Relaxed crystal structures

Na2MnTeO6 (R3), relaxed in r2SCAN+U:
{"group": "R3", "cell": {"a": 5.115, "c": 15.847}, "sites": [["Na", "3a", 0, 0, 0], ["Na", "3a", 0, 0, 0.2824], ["Mn", "3a", 0, 0, 0.477], ["Te", "3a", 0, 0, 0.8027], ["O", "9b", 0.0096, 0.388, 0.0715], ["O", "9b", 0.0521, 0.7141, 0.5412]]}

Li2NiMnO4 (C2/m), relaxed in r2SCAN+U:
{"group": "C2/m", "cell": {"a": 9.63, "b": 2.88, "c": 5.061, "beta": 101.2}, "sites": [["Mn", "2a", 0, 0, 0], ["Ni", "2d", 0, 0.5, 0.5], ["Li", "4i", 0.7458, 0, 0.2637], ["O", "4i", 0.6108, 0, 0.8933], ["O", "4i", 0.1152, 0, 0.3511]]}

Li2MnO3 (Immm), relaxed in r2SCAN+U:
{"group": "Immm", "cell": {"a": 2.837, "b": 8.809, "c": 3.85}, "sites": [["Mn", "2a", 0, 0, 0], ["Li", "4g", 0, 0.3334, 0], ["O", "2c", 0.5, 0.5, 0], ["O", "4h", 0, 0.3549, 0.5]]}

Li2MgMnO4 (C2/m), relaxed in r2SCAN+U:
{"group": "C2/m", "cell": {"a": 9.699, "b": 2.889, "c": 5.041, "beta": 101.08}, "sites": [["Mn", "2a", 0, 0, 0], ["Mg", "2d", 0, 0.5, 0.5], ["Li", "4i", 0.7403, 0, 0.2594], ["O", "4i", 0.6097, 0, 0.8912], ["O", "4i", 0.114, 0, 0.3528]]}

Ni3MnO4 (I4/mmm), relaxed in r2SCAN+U:
{"group": "I4/mmm", "cell": {"a": 4.249, "c": 8.5}, "sites": [["Mn", "2a", 0, 0, 0], ["Ni", "2b", 0, 0, 0.5], ["Ni", "4d", 0, 0.5, 0.25], ["O", "4c", 0, 0.5, 0], ["O", "4e", 0, 0, 0.2586]]}

LiNi2MnO4 (I4/mmm), relaxed in r2SCAN+U:
{"group": "I4/mmm", "cell": {"a": 4.165, "c": 8.347}, "sites": [["Mn", "2a", 0, 0, 0], ["Li", "2b", 0, 0, 0.5], ["Ni", "4d", 0, 0.5, 0.25], ["O", "4c", 0, 0.5, 0], ["O", "4e", 0, 0, 0.234]]}

Ni3MnO4 (Pmmm), relaxed in r2SCAN+U:
{"group": "Pmmm", "cell": {"a": 3.002, "b": 4.246, "c": 6.011}, "sites": [["Mn", "1a", 0, 0, 0], ["Ni", "1c", 0, 0, 0.5], ["Ni", "2t", 0.5, 0.5, 0.2546], ["O", "1e", 0, 0.5, 0], ["O", "1g", 0, 0.5, 0.5], ["O", "2s", 0.5, 0, 0.2617]]}
